Relaxed point defects in NbLiO3 (R3c)

Each is one defect in a periodic cell, named by the atoms that it adds and removes. Nearby atoms may have rearranged, and its site needn't be the most stable one. Unless it was free, the lattice is the bulk crystal's, which may come from another functional.

One O vacancy (Li16Nb16O47, charge +2), loosely relaxed in r2SCAN:
79
Lattice="-5.1375 -8.8984 0 -10.275 0 0 -5.1375 -2.9661 -9.2571" pbc="T T T"
Nb -15.419 -11.831 -9.24
Nb -12.864 -7.45 -9.237
Nb -7.744 -7.421 -9.237
O -16.122 -10.318 -8.35
O -13.867 -8.796 -8.366
O -8.791 -8.812 -8.387
O -11.168 -7.759 -8.367
O -16.337 -7.6 -8.363
O -13.498 -5.894 -8.364
O -11.298 -4.313 -8.389
O -6.118 -4.275 -8.384
O -8.609 -3.139 -8.356
O -8.403 -5.883 -8.346
O -13.779 -3.117 -8.341
Li -10.307 -5.854 -7.689
Li -18.028 -10.398 -7.64
Li -15.416 -5.938 -7.591
Li -13.074 -10.382 -7.48
Nb -15.457 -8.867 -6.925
Nb -12.831 -4.45 -6.917
Nb -7.713 -4.432 -6.924
Nb -10.194 -8.764 -6.846
O -9.304 -10.262 -6.105
O -11.916 -9.118 -6.125
O -11.805 -5.829 -6.08
O -6.7 -5.79 -6.067
O -14.504 -4.637 -6.051
O -7.022 -2.877 -6.081
O -14.428 -10.224 -6.048
O -17.119 -9.063 -6.031
O -14.743 -7.351 -6.049
O -9.485 -7.314 -5.961
O -9.375 -4.617 -6.025
O -12.153 -2.91 -6.04
Li -5.131 -2.956 -5.361
Li -10.256 -2.926 -5.402
Li -12.863 -7.421 -5.341
Li -7.617 -7.385 -5.249
Nb -10.273 -5.929 -4.594
Nb -5.139 -5.903 -4.622
Nb -7.707 -1.49 -4.614
Nb -2.572 -1.484 -4.614
O -6.167 -7.272 -3.754
O -8.711 -2.862 -3.769
O -3.573 -2.844 -3.762
O -13.521 -8.831 -3.746
O -8.381 -8.847 -3.702
O -11.263 -7.28 -3.735
O -13.756 -6.129 -3.716
O -8.624 -6.081 -3.689
O -11.044 -4.393 -3.727
O -5.819 -4.378 -3.738
O -11.179 -1.657 -3.701
O -6.034 -1.644 -3.727
Li -15.433 -8.861 -3.263
Li -10.276 -8.886 -2.969
Li -12.949 -4.474 -3.009
Li -7.668 -4.44 -2.999
Nb -10.338 -3.121 -2.393
Nb -12.858 -7.413 -2.293
Nb -7.71 -7.418 -2.285
Nb -5.13 -2.929 -2.323
O -4.086 -4.294 -1.457
O -9.416 -1.556 -1.456
O -11.856 -8.772 -1.429
O -9.384 -7.588 -1.409
O -12.177 -5.878 -1.416
O -7.006 -5.894 -1.407
O -9.284 -4.359 -1.432
O -6.774 -3.203 -1.403
O -11.909 -3.115 -1.367
O -4.459 -1.41 -1.412
O -6.662 -8.727 -1.336
O -14.54 -7.592 -1.34
Li -5.102 -5.834 -0.856
Li -10.304 -5.949 -0.651
Li -7.514 -1.569 -0.681
Li -2.601 -1.453 -0.654
Nb -10.103 -0.331 -0.263

One Nb vacancy (Li16Nb15O48, charge -5), relaxed in r2SCAN:
79
Lattice="-5.1375 -8.8984 0 -10.275 0 0 -5.1375 -2.9661 -9.2571" pbc="T T T"
Nb -7.744 -7.403 -9.25
Nb -12.816 -7.398 -9.249
Nb -10.273 -3.001 -9.25
O -13.835 -8.771 -8.359
O -8.663 -8.798 -8.362
O -16.314 -7.598 -8.359
O -11.177 -7.49 -8.354
O -13.564 -5.902 -8.354
O -11.179 -4.368 -8.354
O -8.602 -3.105 -8.362
O -16.092 -10.335 -8.349
O -11.058 -10.105 -8.32
O -8.469 -5.936 -8.345
O -6.268 -4.518 -8.318
O -13.506 -3.172 -8.323
Li -18.022 -10.404 -7.698
Li -12.814 -10.402 -7.7
Li -15.416 -5.896 -7.701
Li -10.276 -5.929 -7.543
Nb -10.346 -9.041 -7.009
Nb -7.549 -4.432 -7.01
Nb -12.943 -4.323 -7.013
Nb -15.418 -8.896 -6.944
O -14.435 -10.264 -6.051
O -9.604 -7.357 -6.102
O -11.845 -5.798 -6.103
O -9.378 -4.634 -6.103
O -9.269 -10.312 -6.047
O -17.085 -9.055 -6.044
O -11.974 -9.04 -5.967
O -14.716 -7.373 -6.045
O -6.732 -5.849 -5.969
O -14.576 -4.61 -6.038
O -12.126 -2.906 -5.97
O -6.978 -2.871 -6.043
Li -7.806 -7.397 -5.315
Li -12.779 -7.334 -5.314
Li -10.246 -3.061 -5.315
Li -5.137 -2.962 -5.318
Nb -10.276 -5.932 -4.799
Nb -12.855 -10.371 -4.618
Nb -5.149 -5.942 -4.617
Nb -12.831 -1.489 -4.618
O -8.442 -8.837 -3.787
O -11.284 -7.277 -3.797
O -13.707 -6.072 -3.791
O -8.605 -6.129 -3.797
O -10.94 -4.386 -3.794
O -8.677 -2.895 -3.792
O -13.533 -8.871 -3.71
O -6.106 -7.286 -3.712
O -5.823 -4.394 -3.708
O -3.565 -2.847 -3.717
O -6.029 -1.664 -3.717
O -11.185 -1.644 -3.721
Li -10.312 -8.834 -3.045
Li -12.778 -4.451 -3.046
Li -7.748 -4.512 -3.04
Li -15.408 -8.898 -2.467
Nb -12.821 -7.388 -2.32
Nb -7.742 -7.411 -2.322
Nb -10.271 -2.999 -2.319
Nb -5.143 -2.963 -2.285
O -6.84 -8.775 -1.548
O -14.453 -7.49 -1.548
O -9.536 -1.537 -1.549
O -11.822 -8.792 -1.435
O -9.429 -7.57 -1.43
O -12.115 -5.85 -1.425
O -7.029 -5.845 -1.429
O -9.28 -4.377 -1.432
O -4.166 -4.344 -1.419
O -11.978 -3.16 -1.429
O -6.82 -3.109 -1.413
O -4.424 -1.441 -1.413
Li -10.271 -5.929 -0.706
Li -5.23 -6.266 -0.624
Li -2.243 -1.393 -0.621
Li -7.942 -1.243 -0.634

One Nb vacancy (Li16Nb15O48, charge -4, atomic moments summing to 0.8 μB), loosely relaxed in r2SCAN:
79
Lattice="-5.1375 -8.8984 0 -10.275 0 0 -5.1375 -2.9661 -9.2571" pbc="T T T"
Nb -12.818 -7.397 -9.254
Nb -10.266 -2.997 -9.245
O -6.31 -4.645 -8.45
O -13.827 -8.774 -8.36
O -8.647 -8.759 -8.354
O -16.283 -7.603 -8.367
O -11.165 -7.5 -8.368
O -13.549 -5.901 -8.351
O -8.336 -5.871 -8.354
O -8.585 -3.105 -8.352
O -16.088 -10.338 -8.341
O -11.034 -10.122 -8.304
O -11.165 -4.367 -8.339
O -13.521 -3.174 -8.319
Li -18.023 -10.404 -7.68
Li -12.809 -10.389 -7.728
Li -15.388 -5.942 -7.655
Li -10.293 -5.949 -7.533
Nb -10.338 -9.028 -7.013
Nb -12.941 -4.319 -7.015
Nb -15.41 -8.909 -6.941
Nb -7.688 -4.418 -6.903
O -14.415 -10.271 -6.053
O -9.257 -10.292 -6.052
O -9.605 -7.314 -6.116
O -11.828 -5.798 -6.09
O -14.589 -4.618 -6.059
O -9.382 -4.589 -6.099
O -6.945 -2.894 -6.076
O -17.076 -9.048 -6.045
O -11.97 -9.036 -5.964
O -14.726 -7.364 -6.047
O -6.748 -5.807 -5.985
O -12.133 -2.902 -5.973
Li -7.803 -7.388 -5.324
Li -12.815 -7.337 -5.341
Li -10.284 -3.022 -5.276
Li -5.11 -2.958 -5.303
Nb -10.336 -6.004 -4.736
Nb -17.972 -10.377 -4.618
Nb -12.847 -10.338 -4.61
Nb -15.404 -5.937 -4.613
O -8.445 -8.828 -3.791
O -11.285 -7.329 -3.767
O -13.696 -6.079 -3.78
O -8.615 -6.118 -3.814
O -10.93 -4.401 -3.808
O -8.664 -2.889 -3.812
O -13.548 -8.865 -3.691
O -6.11 -7.275 -3.727
O -5.814 -4.393 -3.709
O -3.572 -2.84 -3.729
O -6.03 -1.661 -3.723
O -11.176 -1.646 -3.735
Li -12.778 -4.426 -3.054
Li -10.295 -8.877 -2.992
Li -7.739 -4.509 -3.029
Li -15.429 -8.904 -2.492
Nb -12.849 -7.402 -2.286
Nb -7.746 -7.408 -2.33
Nb -10.252 -2.994 -2.332
Nb -5.141 -2.969 -2.283
O -6.846 -8.768 -1.549
O -14.474 -7.489 -1.519
O -11.974 -3.177 -1.477
O -9.542 -1.531 -1.544
O -11.837 -8.795 -1.409
O -9.432 -7.575 -1.43
O -12.11 -5.86 -1.412
O -7.03 -5.847 -1.434
O -9.269 -4.374 -1.439
O -4.154 -4.325 -1.404
O -6.817 -3.111 -1.418
O -4.423 -1.43 -1.417
Li -10.247 -5.934 -0.702
Li -2.347 -1.405 -0.705
Li -5.261 -6.255 -0.617
Li -7.948 -1.25 -0.625
Nb -12.829 -4.45 -0.015

One interstitial O atom (Li16Nb16O49, charge -2), loosely relaxed in r2SCAN:
81
Lattice="-5.1375 -8.8984 0 -10.275 0 0 -5.1375 -2.9661 -9.2571" pbc="T T T"
Nb -7.727 -7.406 -9.222
Nb -5.142 -2.968 -9.245
O -16.064 -10.349 -8.412
O -10.956 -10.334 -8.355
O -13.814 -8.791 -8.368
O -16.261 -7.608 -8.388
O -11.268 -4.359 -8.413
O -8.586 -3.205 -8.408
O -13.715 -3.147 -8.374
O -8.683 -8.808 -8.343
O -11.217 -7.606 -8.324
O -13.54 -5.892 -8.343
O -6.052 -4.314 -8.305
O -8.201 -5.888 -8.123
Li -10.211 -5.954 -7.76
Li -17.928 -10.391 -7.686
Li -12.879 -10.425 -7.634
Li -15.431 -5.991 -7.519
Nb -15.425 -8.899 -6.956
Nb -12.815 -4.444 -6.958
Nb -10.28 -8.899 -6.937
Nb -7.668 -4.44 -6.861
O -7.011 -2.78 -6.153
O -14.417 -10.251 -6.064
O -17.114 -9.094 -6.068
O -14.802 -7.365 -6.067
O -9.554 -7.369 -6.06
O -11.771 -5.8 -6.111
O -12.132 -2.913 -6.063
O -9.302 -10.278 -6.041
O -11.939 -9.021 -6.021
O -6.639 -5.74 -5.953
O -14.435 -4.629 -5.977
O -9.341 -4.576 -5.99
Li -12.912 -7.38 -5.529
Li -5.19 -2.95 -5.369
Li -7.613 -7.369 -5.32
Li -10.253 -2.941 -5.309
Nb -7.717 -10.378 -4.636
Nb -10.272 -5.964 -4.626
Nb -7.686 -1.508 -4.617
Nb -5.082 -5.804 -4.456
O -13.474 -6.345 -4.037
O -6.089 -4.127 -4.027
O -8.568 -6.108 -3.754
O -8.741 -2.848 -3.756
O -13.56 -8.932 -3.686
O -8.36 -8.84 -3.737
O -11.132 -7.337 -3.687
O -6.097 -7.262 -3.736
O -10.976 -4.43 -3.724
O -3.554 -2.844 -3.734
O -11.181 -1.674 -3.743
O -6.037 -1.618 -3.718
Li -12.886 -4.578 -3.108
Li -7.773 -4.413 -3.073
Li -10.257 -8.976 -2.957
Li -15.425 -8.906 -3.014
O -4.592 -5.102 -2.642
Nb -12.886 -7.398 -2.393
Nb -5.181 -3.156 -2.398
Nb -7.693 -7.398 -2.316
Nb -10.306 -2.982 -2.301
O -11.864 -8.715 -1.453
O -12.283 -5.811 -1.456
O -6.872 -3.19 -1.479
O -4.514 -1.373 -1.504
O -6.7 -8.783 -1.428
O -14.512 -7.625 -1.442
O -9.35 -7.554 -1.426
O -7.018 -5.89 -1.401
O -9.316 -4.358 -1.433
O -11.964 -3.117 -1.399
O -9.593 -1.459 -1.413
Li -5.071 -5.851 -0.882
O -4.252 -3.835 -0.811
Li -7.679 -1.46 -0.77
Li -10.343 -5.964 -0.653
Li -2.66 -1.485 -0.732
Nb -5.104 -0.07 -0.08
Nb -7.721 -4.448 -0.002

One interstitial O atom (Li16Nb16O49, charge -1, atomic moments summing to 0.9 μB), loosely relaxed in r2SCAN:
81
Lattice="-5.1375 -8.8984 0 -10.275 0 0 -5.1375 -2.9661 -9.2571" pbc="T T T"
Nb -15.404 -2.967 -9.255
Nb -12.852 -7.423 -9.245
Nb -7.696 -7.412 -9.205
O -16.061 -10.353 -8.378
O -10.941 -10.321 -8.373
O -16.218 -7.606 -8.374
O -11.145 -7.597 -8.394
O -11.268 -4.359 -8.388
O -13.719 -3.15 -8.368
O -8.582 -3.197 -8.396
O -13.8 -8.786 -8.342
O -8.657 -8.804 -8.341
O -13.531 -5.892 -8.343
O -6.076 -4.309 -8.336
O -8.291 -5.89 -8.186
Li -17.944 -10.401 -7.656
Li -10.239 -5.94 -7.682
Li -12.854 -10.411 -7.648
Li -15.418 -5.956 -7.58
Nb -15.419 -8.876 -6.941
Nb -10.267 -8.89 -6.945
Nb -12.828 -4.454 -6.946
Nb -7.678 -4.446 -6.895
O -9.28 -10.27 -6.061
O -14.395 -10.248 -6.063
O -9.56 -7.36 -6.061
O -11.795 -5.809 -6.079
O -12.135 -2.921 -6.063
O -7.001 -2.816 -6.135
O -17.089 -9.1 -6.043
O -11.928 -9.022 -6.048
O -14.765 -7.368 -6.013
O -6.64 -5.79 -6.037
O -14.474 -4.632 -6.009
O -9.338 -4.589 -5.995
Li -5.147 -2.946 -5.446
Li -12.876 -7.388 -5.348
Li -7.651 -7.392 -5.329
Li -10.252 -2.943 -5.31
Nb -12.835 -10.379 -4.644
Nb -10.271 -5.95 -4.617
Nb -12.856 -1.505 -4.632
Nb -5.123 -5.865 -4.541
O -6.174 -4.171 -4.072
O -13.566 -6.211 -3.908
O -6.14 -7.297 -3.778
O -3.561 -2.91 -3.775
O -8.703 -2.822 -3.76
O -13.528 -8.865 -3.729
O -8.392 -8.886 -3.727
O -11.192 -7.323 -3.717
O -8.58 -6.135 -3.75
O -10.944 -4.414 -3.707
O -11.175 -1.683 -3.739
O -6.014 -1.607 -3.741
Li -15.412 -8.9 -3.027
Li -10.266 -8.933 -2.957
Li -12.821 -4.516 -3.041
Li -7.813 -4.449 -3.023
O -5.079 -5.079 -2.665
Nb -5.199 -3.035 -2.429
Nb -12.852 -7.4 -2.343
Nb -7.711 -7.436 -2.319
Nb -10.261 -2.952 -2.29
O -6.828 -3.177 -1.45
O -4.521 -1.419 -1.472
O -6.69 -8.797 -1.443
O -11.869 -8.744 -1.424
O -14.515 -7.574 -1.447
O -9.381 -7.604 -1.436
O -7.094 -5.939 -1.361
O -12.21 -5.831 -1.448
O -9.26 -4.339 -1.441
O -9.543 -1.408 -1.435
O -11.853 -3.087 -1.333
O -3.995 -3.946 -1.119
Li -5.154 -5.872 -0.778
Li -10.293 -5.944 -0.675
Li -7.678 -1.472 -0.713
Li -2.631 -1.503 -0.725
Nb -5.119 -0.046 -0.035

One interstitial Li atom (Li17Nb16O48, charge +1), loosely relaxed in r2SCAN:
81
Lattice="-5.1375 -8.8984 0 -10.275 0 0 -5.1375 -2.9661 -9.2571" pbc="T T T"
Nb -12.834 -7.433 -9.154
O -16.085 -10.34 -8.356
O -8.69 -8.804 -8.37
O -16.305 -7.617 -8.361
O -8.405 -5.908 -8.408
O -6.081 -4.374 -8.417
O -11.237 -4.335 -8.354
O -13.706 -3.167 -8.373
O -8.573 -3.132 -8.427
O -10.934 -10.362 -8.347
O -13.825 -8.807 -8.324
O -11.141 -7.616 -8.326
O -13.519 -5.889 -8.313
Li -17.975 -10.401 -7.613
Li -12.829 -10.388 -7.625
Li -15.404 -5.962 -7.619
Li -10.269 -5.952 -7.623
Nb -7.699 -4.453 -7.151
Nb -15.421 -8.924 -6.915
Nb -10.246 -8.925 -6.914
Nb -12.835 -4.442 -6.916
O -14.741 -7.361 -6.05
O -14.42 -10.277 -6.028
O -9.254 -10.293 -6.048
O -17.091 -9.087 -6.04
O -11.935 -9.122 -6.044
O -9.564 -7.392 -6.027
O -11.804 -5.808 -6.049
O -6.713 -5.741 -6.037
O -9.277 -4.663 -6.035
O -14.487 -4.618 -6.017
O -7.062 -2.986 -6.038
O -12.13 -2.913 -6.045
Li -12.838 -7.425 -5.346
Li -7.681 -7.408 -5.349
Li -10.263 -2.996 -5.334
Li -5.136 -2.968 -5.335
Li -7.699 -4.488 -4.65
Nb -15.401 -5.955 -4.63
Nb -10.278 -5.96 -4.622
Nb -12.833 -1.498 -4.602
Nb -7.692 -1.499 -4.623
O -13.518 -8.87 -3.726
O -8.371 -8.85 -3.723
O -11.242 -7.323 -3.734
O -6.112 -7.303 -3.74
O -13.716 -6.132 -3.746
O -8.545 -6.043 -3.75
O -10.931 -4.417 -3.731
O -5.903 -4.43 -3.731
O -8.621 -2.946 -3.739
O -3.558 -2.867 -3.738
O -11.141 -1.692 -3.741
O -6.019 -1.691 -3.744
Li -15.417 -8.919 -3.017
Li -10.266 -8.928 -3.016
Li -12.832 -4.455 -3.025
Li -7.686 -4.452 -2.564
Nb -12.84 -7.425 -2.322
Nb -7.701 -7.416 -2.301
Nb -10.258 -2.985 -2.302
Nb -5.132 -2.988 -2.302
O -4.129 -4.359 -1.453
O -9.561 -1.438 -1.45
O -11.833 -8.792 -1.431
O -6.687 -8.771 -1.436
O -14.501 -7.601 -1.418
O -9.376 -7.592 -1.44
O -12.138 -5.899 -1.426
O -7.027 -5.887 -1.374
O -9.253 -4.323 -1.372
O -11.926 -3.169 -1.432
O -6.787 -3.173 -1.367
O -4.452 -1.446 -1.435
Li -2.556 -1.491 -0.848
Li -10.245 -5.936 -0.68
Li -5.139 -5.935 -0.68
Li -7.699 -1.51 -0.689
Nb -15.375 -8.901 -0.012
Nb -12.826 -4.504 -0.015
Nb -5.169 -0.006 -0.018

One interstitial Nb atom (Li16Nb17O48, charge +5), loosely relaxed in r2SCAN:
81
Lattice="-5.1375 -8.8984 0 -10.275 0 0 -5.1375 -2.9661 -9.2571" pbc="T T T"
Nb -12.84 -7.457 -9.247
Nb -7.728 -7.44 -9.154
Nb -10.291 -2.993 -9.223
Nb -5.196 -3.028 -9.232
O -16.111 -10.355 -8.373
O -11.004 -10.36 -8.362
O -13.841 -8.846 -8.373
O -8.718 -8.829 -8.388
O -16.294 -7.608 -8.404
O -11.169 -7.636 -8.382
O -13.539 -5.935 -8.36
O -11.283 -4.365 -8.386
O -13.788 -3.217 -8.384
O -8.415 -5.909 -8.314
O -6.181 -4.366 -8.327
O -8.616 -3.197 -8.3
Li -18.004 -10.468 -7.85
Li -12.859 -10.439 -7.7
Li -10.329 -5.964 -7.695
Li -15.429 -5.931 -7.683
Nb -10.34 -8.997 -6.996
Nb -15.31 -8.898 -7.014
Nb -12.874 -4.515 -6.955
Nb -7.785 -4.423 -6.871
O -9.318 -10.313 -6.067
O -17.103 -9.01 -6.134
O -9.605 -7.43 -6.056
O -11.852 -5.843 -6.051
O -12.167 -2.943 -6.094
O -14.438 -10.282 -6.034
O -11.978 -9.111 -6.042
O -14.739 -7.396 -6.033
O -6.757 -5.862 -6.031
O -14.517 -4.679 -6.029
O -9.407 -4.646 -5.965
O -7.02 -2.936 -5.997
Li -12.866 -7.421 -5.356
Li -10.311 -3.003 -5.359
Li -5.124 -3.012 -5.378
Li -7.743 -7.425 -5.328
Nb -17.877 -10.265 -4.926
Nb -12.876 -10.392 -4.675
Nb -10.248 -6.143 -4.716
Nb -5.316 -5.968 -4.705
O -8.736 -2.882 -3.757
O -8.351 -8.966 -3.717
O -13.56 -8.863 -3.732
O -11.307 -7.336 -3.723
O -6.133 -7.335 -3.718
O -8.621 -6.207 -3.742
O -13.717 -6.078 -3.749
O -11.085 -4.473 -3.716
O -5.789 -4.431 -3.701
O -3.494 -2.914 -3.724
O -11.257 -1.734 -3.74
O -6.041 -1.683 -3.729
Li -10.231 -8.898 -3.058
Li -15.477 -8.93 -3.042
Li -7.74 -4.56 -3.03
Nb -12.898 -4.485 -3.028
Li -2.55 -1.473 -2.374
Nb -12.897 -7.611 -2.293
Nb -7.733 -7.448 -2.279
Nb -10.137 -2.965 -2.33
Nb -5.294 -2.882 -2.326
O -12.253 -5.861 -1.531
O -4.084 -4.326 -1.538
O -12.008 -3.197 -1.546
O -11.864 -8.868 -1.397
O -6.782 -8.906 -1.43
O -9.408 -7.658 -1.424
O -14.553 -7.646 -1.418
O -7.04 -5.91 -1.424
O -9.296 -4.385 -1.441
O -6.868 -3.149 -1.391
O -9.597 -1.461 -1.4
O -4.362 -1.494 -1.42
Li -10.31 -5.978 -0.796
Li -5.138 -5.956 -0.788
Li -7.741 -1.51 -0.58
Li -2.623 -1.513 -0.285

O in place of one Li atom (Li15Nb16O49, charge +1), loosely relaxed in r2SCAN:
80
Lattice="-5.1375 -8.8984 0 -10.275 0 0 -5.1375 -2.9661 -9.2571" pbc="T T T"
Nb -10.273 -11.835 -9.217
Nb -17.97 -7.502 -9.246
O -16.076 -10.344 -8.378
O -10.977 -10.28 -8.393
O -13.864 -8.768 -8.352
O -11.182 -7.564 -8.385
O -13.519 -5.884 -8.397
O -11.244 -4.331 -8.377
O -6.109 -4.333 -8.369
O -13.722 -3.147 -8.36
O -8.695 -8.794 -8.292
O -16.322 -7.611 -8.312
O -8.382 -5.883 -8.306
O -8.559 -3.124 -8.336
Li -17.936 -10.409 -7.664
Li -12.876 -10.356 -7.665
Li -10.306 -5.89 -7.671
Li -15.38 -5.965 -7.588
Nb -10.44 -8.738 -7.021
Nb -7.718 -4.557 -7.045
Nb -12.829 -4.476 -6.96
Nb -15.441 -8.956 -6.891
O -14.372 -10.321 -6.062
O -17.174 -9.173 -6.083
O -11.728 -5.797 -6.097
O -14.399 -4.9 -6.065
O -5.277 -2.788 -6.084
O -6.771 -2.724 -6.107
O -9.707 -10.417 -6.001
O -12.02 -8.971 -6.034
O -14.779 -7.473 -5.971
O -9.558 -7.4 -6.034
O -6.672 -5.754 -6.036
O -9.284 -4.569 -6.003
O -12.243 -2.905 -6.038
Li -7.681 -7.46 -5.3
Li -12.882 -7.318 -5.296
Li -10.256 -2.972 -5.317
Nb -12.834 -10.322 -4.559
Nb -10.27 -5.923 -4.596
Nb -5.129 -5.902 -4.573
Nb -12.847 -1.554 -4.569
O -8.41 -8.874 -3.765
O -6.139 -7.317 -3.753
O -13.553 -8.812 -3.683
O -11.265 -7.271 -3.718
O -13.718 -6.109 -3.701
O -8.582 -6.118 -3.746
O -10.948 -4.381 -3.73
O -3.523 -2.874 -3.653
O -8.69 -2.822 -3.741
O -11.179 -1.66 -3.708
O -5.835 -4.439 -3.641
O -6.082 -1.604 -3.628
Li -15.436 -8.871 -2.971
Li -10.261 -8.873 -2.987
Li -12.832 -4.464 -2.981
Li -7.717 -4.448 -3.039
Nb -12.846 -7.424 -2.282
Nb -7.697 -7.432 -2.327
Nb -5.145 -2.966 -2.305
Nb -10.28 -2.946 -2.285
O -11.839 -8.763 -1.41
O -6.684 -8.778 -1.431
O -14.509 -7.583 -1.391
O -9.373 -7.616 -1.437
O -12.15 -5.867 -1.376
O -7.037 -5.9 -1.41
O -9.289 -4.362 -1.435
O -4.14 -4.312 -1.359
O -6.817 -3.156 -1.411
O -11.92 -3.148 -1.377
O -9.583 -1.425 -1.408
O -4.432 -1.44 -1.391
Li -2.536 -1.482 -0.761
Li -10.273 -5.987 -0.671
Li -5.17 -5.931 -0.745
Li -7.685 -1.475 -0.698
Nb -7.797 -4.462 -0.052
Nb -5.097 -0.012 0.001

O in place of one Li atom (Li15Nb16O49, charge +3), loosely relaxed in r2SCAN:
80
Lattice="-5.1375 -8.8984 0 -10.275 0 0 -5.1375 -2.9661 -9.2571" pbc="T T T"
Nb -10.286 -11.84 -9.243
Nb -10.204 -2.972 -9.246
O -16.028 -10.324 -8.367
O -10.979 -10.273 -8.42
O -11.194 -7.502 -8.371
O -13.538 -5.861 -8.376
O -11.286 -4.285 -8.36
O -6.144 -4.324 -8.352
O -8.674 -8.84 -8.262
O -13.839 -8.746 -8.344
O -16.331 -7.605 -8.31
O -8.466 -5.953 -8.344
O -13.763 -3.111 -8.324
O -8.561 -3.133 -8.274
Li -17.861 -10.427 -7.702
Li -12.876 -10.331 -7.712
Li -10.368 -5.849 -7.663
Li -15.393 -5.943 -7.597
Nb -10.44 -8.686 -7.131
Nb -7.785 -4.707 -7.117
Nb -12.825 -4.447 -6.965
Nb -15.415 -8.929 -6.896
O -6.519 -2.748 -6.162
O -14.316 -10.291 -6.059
O -17.124 -9.166 -6.061
O -11.81 -5.785 -6.075
O -14.515 -4.736 -6.087
O -9.685 -10.613 -6.038
O -11.926 -9.082 -6.004
O -14.741 -7.402 -6.013
O -9.589 -7.411 -6.036
O -6.704 -5.794 -6.037
O -9.331 -4.614 -6.027
O -12.241 -2.888 -6.031
O -5.307 -2.729 -5.621
Li -7.709 -7.483 -5.301
Li -12.856 -7.327 -5.301
Li -10.196 -2.988 -5.335
Nb -10.278 -5.922 -4.6
Nb -5.143 -5.91 -4.578
Nb -12.891 -10.275 -4.515
Nb -12.766 -1.539 -4.541
O -8.411 -8.883 -3.789
O -8.674 -2.84 -3.754
O -13.617 -8.8 -3.685
O -11.298 -7.283 -3.74
O -6.147 -7.307 -3.744
O -13.735 -6.108 -3.718
O -8.606 -6.129 -3.736
O -10.946 -4.376 -3.723
O -11.119 -1.632 -3.683
O -5.827 -4.428 -3.647
O -3.499 -2.836 -3.632
O -6.089 -1.609 -3.622
Li -7.712 -4.453 -3.076
Li -10.26 -8.869 -3.013
Li -12.839 -4.464 -3.028
Li -15.457 -8.839 -2.937
Nb -12.839 -7.426 -2.29
Nb -7.698 -7.414 -2.33
Nb -5.131 -2.975 -2.284
Nb -10.293 -2.943 -2.285
O -11.85 -8.754 -1.402
O -6.692 -8.78 -1.445
O -14.51 -7.591 -1.407
O -9.376 -7.638 -1.434
O -12.12 -5.878 -1.382
O -7.048 -5.895 -1.407
O -9.3 -4.373 -1.439
O -4.138 -4.339 -1.37
O -11.916 -3.158 -1.36
O -6.809 -3.151 -1.396
O -4.435 -1.452 -1.358
O -9.579 -1.439 -1.388
Li -5.183 -5.957 -0.855
Li -2.529 -1.485 -0.823
Li -10.248 -6.012 -0.676
Li -7.672 -1.462 -0.703
Nb -7.848 -4.417 -0.083
Nb -12.819 -4.606 -0.021

O in place of one Li atom (Li15Nb16O49, charge -1), loosely relaxed in r2SCAN:
80
Lattice="-5.1375 -8.8984 0 -10.275 0 0 -5.1375 -2.9661 -9.2571" pbc="T T T"
Nb -12.849 -7.434 -9.255
Nb -15.411 -2.98 -9.25
O -16.067 -10.341 -8.372
O -10.961 -10.349 -8.357
O -13.804 -8.81 -8.379
O -8.698 -8.799 -8.41
O -16.296 -7.613 -8.399
O -11.16 -7.609 -8.384
O -13.53 -5.89 -8.386
O -8.394 -5.901 -8.391
O -6.118 -4.359 -8.389
O -11.275 -4.343 -8.393
O -13.731 -3.156 -8.381
O -8.586 -3.171 -8.437
Li -12.854 -10.442 -7.677
Li -10.285 -5.944 -7.662
Li -17.966 -10.392 -7.642
Li -15.409 -5.958 -7.634
Nb -15.421 -8.895 -6.952
Nb -7.713 -4.47 -6.972
Nb -10.253 -8.92 -6.943
Nb -12.877 -4.465 -6.936
O -7.195 -2.879 -6.188
O -9.162 -10.198 -6.114
O -14.713 -7.378 -6.094
O -9.574 -7.365 -6.072
O -11.846 -5.823 -6.083
O -6.715 -5.818 -6.06
O -14.512 -4.7 -6.072
O -9.405 -4.639 -6.094
O -12.151 -2.932 -6.064
O -14.419 -10.244 -6.009
O -17.051 -9.078 -6.049
O -11.903 -9.078 -6.016
Li -12.855 -7.415 -5.317
Li -7.69 -7.448 -5.317
Li -10.289 -2.968 -5.34
Nb -10.263 -5.927 -4.661
Nb -7.719 -1.502 -4.681
Nb -5.149 -5.917 -4.645
Nb -12.878 -1.554 -4.628
O -5.817 -2.171 -4.252
O -13.592 -8.799 -3.784
O -6.141 -7.346 -3.784
O -11.28 -7.245 -3.755
O -13.733 -6.104 -3.774
O -8.597 -6.137 -3.757
O -10.922 -4.384 -3.754
O -11.137 -1.688 -3.779
O -8.386 -8.883 -3.743
O -8.632 -2.853 -3.735
O -5.851 -4.581 -3.579
O -3.434 -2.896 -3.641
O -6.238 -1.135 -3.283
Li -15.426 -8.926 -3.102
Li -10.164 -8.625 -2.97
Li -12.804 -4.511 -2.998
Li -7.73 -4.487 -2.966
Nb -12.907 -7.437 -2.359
Nb -5.14 -2.972 -2.352
Nb -7.657 -7.44 -2.336
Nb -10.282 -2.955 -2.323
O -9.365 -7.611 -1.471
O -12.194 -5.861 -1.475
O -6.699 -8.811 -1.435
O -11.885 -8.704 -1.379
O -14.553 -7.581 -1.425
O -7.021 -5.909 -1.417
O -9.27 -4.332 -1.45
O -4.158 -4.31 -1.421
O -6.805 -3.171 -1.435
O -11.923 -3.139 -1.415
O -4.435 -1.465 -1.397
O -9.566 -1.426 -1.442
Li -10.288 -5.958 -0.739
Li -5.14 -5.911 -0.7
Li -7.689 -1.493 -0.711
Li -2.589 -1.499 -0.696
Nb -12.843 -4.478 -0.026
Nb -5.137 -0.028 -0.021
